Relaxed surfaces of CrPt (P4/mmm)

Miller indices refer to the conventional cell with roughly a = 2.7 Å, c = 3.8 Å. A slab's termination, or an adsorbate's site, needn't be the most stable one. Unless it was free, the lattice is the bulk crystal's, which may come from another functional.

A (201) slab (36 Cr and 36 Pt atoms), relaxed in r2SCAN:
72
Lattice="5.4783 0 0 0 16.1883 0 0 0 25.8789" pbc="T T F"
Pt 1.37 0.426 7.222
Pt 4.109 0.426 7.222
Cr 0 6.264 7.826
Cr 2.739 6.264 7.826
Cr 0 14.396 7.784
Cr 2.739 14.396 7.784
Pt 1.37 4.081 8.408
Pt 4.109 4.081 8.408
Pt 1.37 12.222 8.467
Pt 4.109 12.222 8.467
Cr 0 1.803 9.043
Cr 2.739 1.803 9.043
Cr 0 9.876 9.027
Cr 2.739 9.876 9.027
Pt 1.37 7.657 9.613
Pt 4.109 7.657 9.613
Pt 1.37 15.719 9.783
Pt 4.108 15.719 9.783
Cr 0 5.322 10.325
Cr 2.739 5.322 10.325
Cr 0 13.426 10.381
Cr 2.739 13.426 10.381
Pt 1.369 3.033 11.014
Pt 4.109 3.033 11.014
Pt 1.37 11.148 11.026
Pt 4.109 11.148 11.026
Cr 0 8.889 11.614
Cr 2.739 8.889 11.614
Cr 0 0.824 11.698
Cr 2.739 0.824 11.698
Pt 1.369 6.627 12.246
Pt 4.109 6.627 12.246
Pt 1.37 14.745 12.3
Pt 4.108 14.745 12.3
Cr 0 4.386 12.939
Cr 2.739 4.386 12.939
Cr 0 12.48 12.939
Cr 2.739 12.48 12.939
Pt 1.369 2.145 13.633
Pt 4.109 2.145 13.633
Pt 1.37 10.216 13.579
Pt 4.108 10.216 13.579
Cr 0 7.948 14.18
Cr 2.739 7.949 14.18
Cr 0 16.072 14.265
Cr 2.739 16.072 14.265
Pt 1.369 5.74 14.865
Pt 4.109 5.74 14.865
Pt 1.37 13.813 14.853
Pt 4.109 13.813 14.853
Cr 0 11.535 15.498
Cr 2.739 11.535 15.498
Cr 0 3.451 15.554
Cr 2.739 3.451 15.554
Pt 1.37 9.242 16.096
Pt 4.108 9.242 16.096
Pt 1.37 1.116 16.265
Pt 4.109 1.116 16.265
Cr 0 6.97 16.836
Cr 2.739 6.97 16.836
Cr 0 15.085 16.852
Cr 2.739 15.085 16.852
Pt 1.37 12.739 17.412
Pt 4.109 12.739 17.412
Pt 1.37 4.692 17.471
Pt 4.109 4.692 17.471
Cr 0 2.509 18.053
Cr 2.739 2.509 18.053
Cr 0 10.565 18.095
Cr 2.739 10.565 18.095
Pt 1.37 8.346 18.657
Pt 4.109 8.346 18.657
